Relaxed point defects in Ca3Ge7Si5O27 (P1)

Each is one defect in a periodic cell, named by the atoms that it adds and removes. Nearby atoms may have rearranged, and its site needn't be the most stable one. Unless it was free, the lattice is the bulk crystal's, which may come from another functional.

Cr in place of one Ge atom (Ca9CrGe20O81Si15, charge +2), loosely relaxed in r2SCAN:
126
Lattice="5.3103 -9.5139 4.7039 5.5087 9.524 4.6421 -10.9763 -0.0688 4.7717" pbc="T T T"
Ge -2.16 0.257 2.231
Ge 0.818 -1.668 2.267
Ge 0.914 1.839 2.301
O 2.271 -2.095 3.226
O -3.211 -0.741 3.281
O 0.605 3.323 3.275
O -0.382 -1.406 3.531
O 1.35 0.66 3.546
O -1.237 1.146 3.475
O 4.141 -3.887 3.891
O 1.404 5.828 3.938
O -5.685 -1.562 3.967
Ca -1.663 3.299 4.522
Ca 3.348 -6.413 4.605
Ca -1.865 -2.992 4.557
Ge -0.12 0.128 4.62
Ca 3.554 6.688 4.618
Ca -7.57 -0.306 4.778
O 5.089 1.717 4.818
O 3.861 4.094 4.802
O -1.628 -5.426 4.9
Ca 3.514 -0.106 4.972
O -5.745 1.636 4.987
Ge -5.536 -3.048 5.111
Ge 5.353 -3.036 5.06
Ge 0.039 6.491 5.051
O 0.931 -5.786 5.54
O -4.422 3.632 5.572
O 5.008 -7.856 5.729
O -1.372 -0.828 5.717
O 4.208 8.732 5.709
O -9.663 -0.551 5.826
O 1.261 -0.475 5.766
O -0.384 1.643 5.762
O 2.207 -8.208 5.852
O 0.373 -3.106 5.949
O 5.908 6.426 5.873
O -3.222 1.113 5.966
O -8.623 2.071 6.027
O 2.267 2.16 5.982
O 3.995 -2.29 6.133
O 6.61 -2.173 6.135
O -1.331 7.206 6.133
Si -2.205 -6.161 6.225
O -5.511 -4.577 6.209
O 5.424 -4.509 6.169
O -6.914 -2.339 6.192
O -4.311 -2.207 6.23
Si -7.597 3.314 6.208
Si 3.312 3.392 6.162
O 0.066 4.986 6.163
O 1.273 7.335 6.158
Ge 6.121 1.801 6.345
Ge 0.521 -7.76 6.426
Cr -4.776 1.63 6.426
Si -4.399 4.948 6.546
Si 6.499 5.008 6.473
Si 0.969 -4.517 6.558
O 2.579 -4.438 6.749
O -2.788 5.063 6.698
O 5.399 0.179 6.773
O -2.959 -4.913 6.939
O -5.4 0.129 6.93
O 2.614 4.657 6.898
Ge 0.794 -1.672 6.972
Ge -2.087 0.082 7.05
Ge 0.843 1.847 7.036
O 4.461 2.735 7.122
O -1.09 -6.803 7.248
O -6.437 2.646 7.163
Si 6.174 -1.141 7.339
Si -1.992 6.34 7.348
Si 6.44 -4.724 7.416
Si -7.578 -3.205 7.421
Si 3.363 -3.141 7.377
Si 1.067 4.785 7.433
Si 0.812 8.363 7.358
Si -4.498 -4.783 7.484
Si -4.694 -1.285 7.506
O 6.846 2.573 7.847
O 1.27 -7.027 7.943
O 7.681 -0.766 7.899
O -4.172 2.374 7.851
O -5.213 4.835 7.929
O 5.668 4.952 7.862
O -3.115 7.406 7.926
O 0.153 -4.567 7.957
O 2.232 -2.087 7.955
O 0.545 3.326 8.015
O -4.985 -6.243 8.061
O -3.198 -0.898 8.062
O -0.475 -1.363 8.178
O -1.291 1.138 8.22
O 1.306 0.648 8.254
O 4.108 -3.895 8.622
O 5.193 -1.546 8.588
O -1.263 5.598 8.61
Ge -0.158 -6.183 8.744
O -4.241 -3.692 8.675
O -5.76 -1.576 8.687
Ge 5.353 3.316 8.677
O 1.344 5.832 8.652
Ge -5.646 3.269 8.753
Ge 10.735 0.136 9.271
Ca -2.023 -2.923 9.396
Ge -0.129 0.122 9.361
Ca -1.65 3.341 9.539
O -1.667 -5.511 9.588
Ca 3.495 -0.121 9.608
O 4.992 1.733 9.569
O -4.523 3.667 10.216
O -1.349 -0.834 10.48
O 1.249 -0.543 10.454
O -0.34 1.636 10.47
O -3.17 1.271 10.554
O 0.293 -3.157 10.661
O 2.294 2.095 10.694
O -2.85 5.032 11.386
O 5.305 0.149 11.502
O -2.997 -4.939 11.629
Ge -2.259 0.193 11.629
Ge 0.708 -1.703 11.675
Ge 0.868 1.81 11.753
O -1.341 1.07 12.878
O -0.475 -1.477 12.962
O 1.255 0.579 12.956

Cr in place of one Ge atom (Ca9CrGe20O81Si15, atomic moments summing to 1.8 μB), loosely relaxed in r2SCAN:
126
Lattice="5.3103 -9.5139 4.7039 5.5087 9.524 4.6421 -10.9763 -0.0688 4.7717" pbc="T T T"
Ge -2.151 0.215 2.204
Ge 0.875 -1.633 2.279
Ge 0.924 1.848 2.292
O 2.318 -2.056 3.258
O -3.193 -0.772 3.278
O 0.627 3.295 3.294
O -0.367 -1.423 3.516
O 1.346 0.616 3.496
O -1.244 1.107 3.455
O 4.156 -3.886 3.946
O -5.665 -1.59 3.994
O 1.414 5.805 3.986
Ca 3.692 6.579 4.519
Ca 3.361 -6.409 4.583
Ca -1.891 -2.962 4.591
Ge -0.111 0.109 4.611
Ca -2.018 3.071 4.598
O -1.642 -5.425 4.909
Ca 3.557 -0.122 4.933
O 5.07 1.739 4.866
O 3.914 4.116 4.852
Ca -7.358 -0.169 5.014
O -5.938 1.741 4.96
Ge -5.532 -3.091 5.149
Ge 5.393 -3.027 5.081
Ge 0.033 6.459 5.081
O 0.932 -5.78 5.541
O -4.432 3.698 5.545
O 5.016 -7.863 5.718
O -1.332 -0.839 5.736
O 1.293 -0.491 5.74
O -0.344 1.635 5.713
O 4.224 8.717 5.669
O -9.626 -0.548 5.8
O 2.208 -8.213 5.865
O 0.398 -3.098 5.95
O -3.133 1.261 5.897
O 5.949 6.448 5.901
O -8.62 2.089 6.016
O 2.303 2.131 5.961
O 4.018 -2.292 6.149
Si -2.237 -6.16 6.224
O 5.413 -4.49 6.227
O -6.909 -2.353 6.219
O -4.297 -2.246 6.249
O 6.628 -2.163 6.171
Si -7.581 3.33 6.226
Si 3.328 3.378 6.169
O 0.046 4.993 6.223
O -1.352 7.189 6.152
O 1.252 7.323 6.185
O -5.522 -4.564 6.284
Ge 0.521 -7.763 6.449
Cr -4.817 1.772 6.419
Ge 6.095 1.792 6.376
Si 6.506 5.028 6.521
Si 0.961 -4.514 6.569
Si -4.417 4.962 6.587
O 2.571 -4.442 6.764
O -5.483 0.111 6.832
O 5.387 0.168 6.804
O -2.805 5.039 6.784
Ge -2.193 0.164 6.931
O 2.6 4.619 6.909
O -2.963 -4.914 6.96
Ge 0.822 -1.66 6.979
Ge 0.863 1.818 7.001
O -1.113 -6.808 7.223
O -6.477 2.672 7.236
O 4.452 2.721 7.162
Si 3.386 -3.16 7.388
Si -4.731 -1.205 7.435
Si 6.185 -1.139 7.372
Si -1.985 6.326 7.392
Si 0.811 8.346 7.381
Si -4.499 -4.79 7.524
Si 6.436 -4.743 7.462
Si -7.546 -3.207 7.464
Si 1.062 4.747 7.463
O 1.258 -6.994 7.945
O 0.101 -4.579 7.936
O 7.687 -0.727 7.91
O -4.086 2.578 7.913
O 6.837 2.573 7.864
O -5.303 4.916 7.942
O 5.632 4.957 7.88
O 2.266 -2.085 7.955
O -3.222 -0.84 8.001
O 0.557 3.271 7.998
O -3.1 7.399 7.964
O -4.991 -6.265 8.072
O -0.413 -1.442 8.223
O 1.304 0.603 8.214
O -1.284 1.086 8.158
O 4.104 -3.907 8.648
O 5.215 -1.554 8.624
O -5.719 -1.594 8.683
Ge 5.343 3.317 8.7
O -1.26 5.576 8.65
O 1.351 5.778 8.692
Ge -0.226 -6.199 8.756
O -4.212 -3.754 8.751
Ge -5.591 3.273 8.762
Ca -1.98 -2.94 9.323
Ge -0.152 0.088 9.321
Ca -2.015 3.097 9.284
O -1.689 -5.413 9.623
Ca 3.502 -0.152 9.63
O 5.003 1.72 9.582
O -4.496 3.703 10.252
O -1.387 -0.839 10.444
O 1.245 -0.523 10.444
O -0.394 1.615 10.424
O -3.194 1.278 10.56
O 0.345 -3.13 10.663
O 2.246 2.117 10.668
O 5.319 0.142 11.527
O -2.861 5.035 11.496
Ge -2.25 0.196 11.611
O -3.006 -4.94 11.671
Ge 0.773 -1.689 11.685
Ge 0.811 1.806 11.716
O -0.463 -1.464 12.927
O 1.25 0.581 12.918
O -1.329 1.079 12.857
Ge -0.208 0.068 14.022

Cr in place of one Ge atom (Ca9CrGe20O81Si15, charge -2, atomic moments summing to 2 μB), loosely relaxed in r2SCAN:
126
Lattice="5.3103 -9.5139 4.7039 5.5087 9.524 4.6421 -10.9763 -0.0688 4.7717" pbc="T T T"
Ge -2.135 0.197 2.177
Ge 0.89 -1.645 2.258
Ge 0.915 1.868 2.287
O 2.312 -2.074 3.281
O -3.19 -0.75 3.289
O 0.652 3.313 3.316
O -1.228 1.121 3.415
O -0.362 -1.424 3.491
O 1.364 0.63 3.481
O 4.173 -3.883 3.972
O -5.665 -1.557 4.023
O 1.432 5.82 4.005
Ca 3.868 6.437 4.363
Ca 3.346 -6.437 4.537
Ca -1.844 -2.974 4.524
Ge -0.101 0.115 4.596
Ca -2.042 3.053 4.572
O -1.617 -5.396 4.937
Ca 3.566 -0.084 4.933
O -5.851 1.693 4.908
O 5.039 1.691 4.889
O 3.876 4.173 4.911
Ca -7.373 -0.143 4.977
Ge 5.403 -3.019 5.111
Ge 0.054 6.459 5.11
Ge -5.54 -3.064 5.177
O 0.956 -5.77 5.524
O -4.412 3.753 5.495
O 4.249 8.698 5.648
O 5.015 -7.847 5.699
O -1.337 -0.838 5.72
O 1.313 -0.484 5.723
O -0.362 1.653 5.701
O 2.204 -8.232 5.84
O -9.6 -0.548 5.788
O -3.185 1.249 5.806
O 0.435 -3.094 5.93
O 5.999 6.421 5.872
O -8.638 2.135 5.993
O 2.276 2.177 5.968
Si -2.233 -6.141 6.235
O 5.433 -4.488 6.245
O -6.933 -2.35 6.236
O 4.012 -2.307 6.174
O 6.619 -2.15 6.207
Si -7.584 3.354 6.218
Si 3.317 3.411 6.195
O 0.069 4.992 6.245
O -1.357 7.181 6.156
O 1.238 7.324 6.233
O -5.516 -4.523 6.322
O -4.324 -2.202 6.278
Ge 0.528 -7.765 6.438
Ge 6.075 1.794 6.361
Ge -4.856 1.747 6.453
Si 6.526 5.004 6.526
Si 0.957 -4.514 6.566
Si -4.416 4.995 6.562
O 2.56 -4.45 6.825
O -2.804 5.039 6.813
O -5.572 0.118 6.878
Ge -2.218 0.201 6.876
O 5.371 0.172 6.862
O -2.954 -4.895 6.981
Ge 0.848 -1.646 6.971
Ge 0.835 1.855 7.006
O 2.603 4.617 7.015
O -1.125 -6.821 7.228
O -6.456 2.683 7.161
O 4.431 2.722 7.188
Si 3.389 -3.163 7.422
Si 6.19 -1.126 7.409
Si -1.985 6.33 7.405
Si 0.813 8.363 7.408
Si 6.455 -4.727 7.483
Si -7.544 -3.212 7.49
Si -4.758 -1.168 7.464
Si 1.054 4.759 7.515
Si -4.491 -4.774 7.55
O 1.276 -6.952 7.902
O 0.046 -4.578 7.902
O 7.69 -0.713 7.934
O -4.04 2.526 7.875
O 6.829 2.559 7.871
O -5.321 5.011 7.883
O 5.63 4.963 7.879
O 2.283 -2.073 7.985
O -3.256 -0.757 7.993
O 0.531 3.289 8.042
O -3.088 7.42 7.964
O -4.991 -6.249 8.078
O -1.286 1.098 8.114
O -0.406 -1.443 8.202
O 1.302 0.61 8.187
O 4.126 -3.911 8.668
O -5.718 -1.591 8.719
O 5.222 -1.553 8.659
Ge 5.344 3.319 8.7
O -1.248 5.602 8.662
O 1.349 5.805 8.734
Ge -0.219 -6.214 8.751
O -4.193 -3.742 8.779
Cr -5.586 3.285 8.761
Ca -1.887 -2.985 9.239
Ca -2.169 3.02 9.228
Ge -0.161 0.101 9.299
O -1.692 -5.421 9.597
Ca 3.5 -0.146 9.597
O 4.992 1.726 9.587
O -4.465 3.668 10.295
O -1.39 -0.858 10.421
O 1.263 -0.481 10.431
O -0.416 1.629 10.404
O 0.412 -3.097 10.57
O -3.215 1.246 10.554
O 2.23 2.166 10.635
O 5.319 0.147 11.526
O -2.843 5.011 11.547
Ge 0.797 -1.677 11.646
Ge -2.25 0.176 11.599
O -2.985 -4.908 11.677
Ge 0.797 1.824 11.695
O -1.316 1.086 12.825
O -0.445 -1.45 12.883
O 1.276 0.615 12.909
Ge -0.19 0.072 14.004

Cr in place of one Ge atom (Ca9CrGe20O81Si15, charge -1, atomic moments summing to 2.7 μB), loosely relaxed in r2SCAN:
126
Lattice="5.3103 -9.5139 4.7039 5.5087 9.524 4.6421 -10.9763 -0.0688 4.7717" pbc="T T T"
Ge -2.135 0.191 2.181
Ge 0.874 -1.651 2.253
Ge 0.91 1.85 2.287
O 2.301 -2.072 3.257
O -3.179 -0.774 3.275
O 0.621 3.294 3.296
O -1.229 1.103 3.423
O -0.364 -1.428 3.495
O 1.349 0.623 3.488
O 4.16 -3.88 3.964
O -5.658 -1.57 4.014
O 1.419 5.796 3.998
Ca 3.853 6.405 4.351
Ca 3.34 -6.433 4.545
Ca -1.875 -2.98 4.534
Ge -0.104 0.104 4.594
Ca -2.034 3.066 4.571
O -1.626 -5.417 4.931
Ca 3.588 -0.097 4.949
O -5.841 1.683 4.908
O 5.05 1.681 4.89
O 3.871 4.146 4.902
Ca -7.354 -0.16 4.999
Ge 5.403 -3.029 5.098
Ge 0.048 6.45 5.099
Ge -5.542 -3.079 5.168
O 0.944 -5.776 5.533
O -4.422 3.751 5.504
O 4.249 8.7 5.649
O 5.018 -7.864 5.697
O -1.335 -0.834 5.716
O 1.3 -0.496 5.719
O -0.358 1.631 5.7
O -9.616 -0.558 5.785
O -3.169 1.253 5.808
O 2.214 -8.232 5.854
O 0.412 -3.096 5.947
O 5.975 6.418 5.886
O -8.635 2.103 6.012
O 2.283 2.144 5.977
O -1.355 7.183 6.149
Si -2.233 -6.158 6.236
O 5.425 -4.5 6.231
O -6.923 -2.35 6.232
O 4.019 -2.306 6.165
O 6.625 -2.17 6.2
Si -7.585 3.332 6.224
Si 3.318 3.39 6.192
O 0.05 4.983 6.238
O 1.238 7.307 6.223
O -5.523 -4.539 6.311
O -4.312 -2.226 6.265
Ge 0.532 -7.766 6.447
Ge 6.079 1.789 6.364
Ge -4.848 1.741 6.454
Si 6.52 4.998 6.53
Si 0.949 -4.519 6.573
Si -4.425 4.995 6.568
O 2.554 -4.445 6.807
O -2.811 5.047 6.8
O -5.553 0.105 6.861
Ge -2.213 0.205 6.875
O 5.385 0.161 6.855
O -2.959 -4.911 6.974
Ge 0.836 -1.652 6.968
Ge 0.837 1.835 7.001
O 2.593 4.597 6.997
O -1.118 -6.827 7.228
O -6.45 2.666 7.162
O 4.434 2.711 7.188
Si 3.385 -3.163 7.407
Si -4.747 -1.185 7.448
Si 6.197 -1.141 7.399
Si -1.987 6.33 7.396
Si 0.816 8.349 7.398
Si -4.496 -4.788 7.538
Si 6.441 -4.744 7.472
Si -7.548 -3.212 7.477
Si 1.046 4.742 7.498
O 1.28 -6.951 7.906
O 0.044 -4.582 7.913
O 7.703 -0.733 7.918
O -4.033 2.515 7.879
O 6.833 2.552 7.875
O -5.325 5.001 7.892
O 5.635 4.956 7.888
O 2.274 -2.072 7.961
O -3.238 -0.778 7.971
O 0.521 3.269 8.019
O -3.09 7.426 7.951
O -4.996 -6.267 8.064
O -1.285 1.085 8.123
O -0.405 -1.447 8.206
O 1.291 0.598 8.19
O 4.112 -3.911 8.659
O -5.703 -1.598 8.71
O 5.23 -1.562 8.651
Ge 5.343 3.311 8.7
O -1.262 5.599 8.658
O 1.339 5.781 8.723
Ge -0.219 -6.22 8.757
O -4.199 -3.761 8.769
Cr -5.583 3.27 8.762
Ca -1.902 -2.997 9.242
Ca -2.169 3.029 9.233
Ge -0.163 0.092 9.299
O -1.704 -5.442 9.6
Ca 3.519 -0.155 9.611
O 5.002 1.718 9.593
O -4.473 3.661 10.299
O -1.387 -0.854 10.417
O 1.253 -0.491 10.427
O -0.408 1.612 10.406
O 0.39 -3.093 10.589
O -3.203 1.249 10.564
O 2.237 2.136 10.655
O 5.331 0.141 11.526
O -2.848 5.017 11.525
Ge -2.246 0.172 11.599
O -2.995 -4.935 11.683
Ge 0.793 -1.677 11.651
Ge 0.798 1.809 11.696
O -1.319 1.07 12.836
O -0.445 -1.455 12.89
O 1.259 0.598 12.909
Ge -0.198 0.063 14.007

Cr in place of one Ge atom (Ca9CrGe20O81Si15, charge +1, atomic moments summing to 0.9 μB), loosely relaxed in r2SCAN:
126
Lattice="5.3103 -9.5139 4.7039 5.5087 9.524 4.6421 -10.9763 -0.0688 4.7717" pbc="T T T"
Ge -2.152 0.24 2.229
Ge 0.828 -1.661 2.267
Ge 0.919 1.846 2.3
O 2.285 -2.086 3.225
O -3.203 -0.762 3.279
O 0.606 3.313 3.28
O -0.373 -1.413 3.535
O 1.357 0.648 3.529
O -1.238 1.126 3.477
O 4.141 -3.893 3.898
O 1.397 5.821 3.949
O -5.676 -1.57 3.975
Ca 3.358 -6.41 4.61
Ca -1.888 -2.96 4.61
Ge -0.102 0.121 4.625
Ca -1.852 3.183 4.585
Ca 3.573 6.669 4.596
O 5.078 1.731 4.834
O 3.871 4.115 4.825
O -1.623 -5.422 4.9
Ca -7.469 -0.228 4.899
Ca 3.543 -0.115 4.941
O -5.809 1.669 4.965
Ge -5.532 -3.063 5.121
Ge 5.369 -3.035 5.052
Ge 0.026 6.472 5.056
O 0.937 -5.789 5.538
O -4.428 3.669 5.551
O 5.006 -7.865 5.732
O -0.353 1.647 5.74
O 4.221 8.724 5.703
O -1.322 -0.833 5.757
O -9.647 -0.552 5.821
O 1.29 -0.484 5.757
O 2.212 -8.214 5.861
O 0.375 -3.105 5.944
O -3.151 1.217 5.93
O 5.912 6.432 5.877
O -8.635 2.087 6.004
O 2.287 2.149 5.984
O 4.011 -2.289 6.128
O 6.62 -2.174 6.139
O -1.34 7.198 6.139
Si -2.212 -6.163 6.215
O -5.523 -4.592 6.218
O 5.4 -4.5 6.187
O -6.906 -2.342 6.197
O -4.297 -2.245 6.236
Si -7.607 3.332 6.213
Si 3.32 3.389 6.169
O 0.059 4.984 6.181
O 1.262 7.326 6.16
Ge 6.119 1.804 6.344
Ge 0.525 -7.762 6.436
Cr -4.797 1.715 6.412
Si 6.504 5.014 6.475
Si 0.966 -4.515 6.555
Si -4.41 4.962 6.555
O 2.577 -4.435 6.733
O -2.797 5.054 6.727
O 5.407 0.177 6.774
O -2.966 -4.918 6.928
O -5.435 0.125 6.884
O 2.609 4.642 6.907
Ge 0.798 -1.668 6.972
Ge -2.153 0.152 6.982
Ge 0.854 1.836 7.029
O 4.466 2.736 7.136
O -1.103 -6.81 7.238
O -6.491 2.663 7.201
Si 6.177 -1.144 7.342
Si 6.42 -4.73 7.428
Si -7.568 -3.206 7.424
Si 3.375 -3.15 7.37
Si 1.064 4.772 7.44
Si -1.994 6.335 7.365
Si 0.812 8.353 7.362
Si -4.502 -4.797 7.486
Si -4.706 -1.237 7.452
O 6.849 2.568 7.85
O 1.267 -7.011 7.942
O 0.134 -4.575 7.94
O 2.25 -2.089 7.941
O 7.682 -0.76 7.901
O -4.172 2.435 7.852
O -5.245 4.862 7.929
O 5.679 4.951 7.866
O -3.111 7.4 7.944
O -4.984 -6.266 8.05
O -3.197 -0.881 8.019
O 0.544 3.309 8.014
O -0.421 -1.421 8.23
O 1.311 0.633 8.246
O -1.277 1.113 8.194
O 4.096 -3.909 8.627
O 5.196 -1.552 8.592
O -1.258 5.588 8.62
Ge -0.189 -6.188 8.744
O -4.234 -3.742 8.702
O -5.732 -1.593 8.669
Ge 5.359 3.318 8.682
O 1.346 5.816 8.661
Ge -5.65 3.277 8.751
Ge -0.14 0.097 9.341
Ca -2.034 -2.898 9.356
Ca -1.691 3.289 9.493
O -1.679 -5.473 9.597
Ca 3.494 -0.131 9.608
O 5.001 1.73 9.573
O -4.518 3.678 10.218
O -1.364 -0.835 10.474
O 1.249 -0.525 10.466
O -0.35 1.622 10.454
O -3.168 1.282 10.554
O 0.311 -3.138 10.66
O 2.287 2.095 10.671
O -2.849 5.038 11.392
O 5.315 0.143 11.503
O -3.02 -4.925 11.631
Ge -2.258 0.196 11.626
Ge 0.732 -1.696 11.685
Ge 0.865 1.79 11.733
O -1.337 1.069 12.877
O -0.471 -1.472 12.956
O 1.266 0.578 12.953
Ge -0.223 0.067 14.036
